Relaxed crystal structures

Bi2Os2O7 (Fd-3m), relaxed in r2SCAN:
{"group": "Fd-3m", "origin": 2, "cell": {"a": 10.385}, "sites": [["Bi", "16c", 0, 0, 0], ["Os", "16d", 0.5, 0.5, 0.5], ["O", "8a", 0.125, 0.125, 0.125], ["O", "48f", 0.4228, 0.125, 0.125]]}

Bi2Os2O7 (Fd-3m), no spin, relaxed in r2SCAN:
{"group": "Fd-3m", "origin": 2, "cell": {"a": 10.353}, "sites": [["Bi", "16c", 0, 0, 0], ["Os", "16d", 0.5, 0.5, 0.5], ["O", "8a", 0.125, 0.125, 0.125], ["O", "48f", 0.4231, 0.125, 0.125]]}

Bi2Os2O7 (Fd-3m), relaxed in PBEsol:
{"group": "Fd-3m", "origin": 2, "cell": {"a": 10.323}, "sites": [["Bi", "16c", 0, 0, 0], ["Os", "16d", 0.5, 0.5, 0.5], ["O", "8a", 0.125, 0.125, 0.125], ["O", "48f", 0.4237, 0.125, 0.125]]}

Nd2Tc2O7 (Fd-3m), relaxed in r2SCAN:
{"group": "Fd-3m", "origin": 2, "cell": {"a": 10.449}, "sites": [["Nd", "16c", 0, 0, 0], ["Tc", "16d", 0.5, 0.5, 0.5], ["O", "8a", 0.125, 0.125, 0.125], ["O", "48f", 0.42, 0.125, 0.125]]}

Bi2Ru2O7 (Fd-3m), no spin, relaxed in r2SCAN:
{"group": "Fd-3m", "origin": 2, "cell": {"a": 10.283}, "sites": [["Bi", "16c", 0, 0, 0], ["Ru", "16d", 0.5, 0.5, 0.5], ["O", "8a", 0.125, 0.125, 0.125], ["O", "48f", 0.4216, 0.125, 0.125]]}

Nd2Ir2O7 (Fd-3m), no spin, relaxed in r2SCAN:
{"group": "Fd-3m", "origin": 2, "cell": {"a": 10.385}, "sites": [["Nd", "16c", 0, 0, 0], ["Ir", "16d", 0.5, 0.5, 0.5], ["O", "8a", 0.125, 0.125, 0.125], ["O", "48f", 0.4191, 0.125, 0.125]]}

Nd2Ru2O7 (Fd-3m), no spin, relaxed in r2SCAN:
{"group": "Fd-3m", "origin": 2, "cell": {"a": 10.347}, "sites": [["Nd", "16c", 0, 0, 0], ["Ru", "16d", 0.5, 0.5, 0.5], ["O", "8a", 0.125, 0.125, 0.125], ["O", "48f", 0.4219, 0.125, 0.125]]}
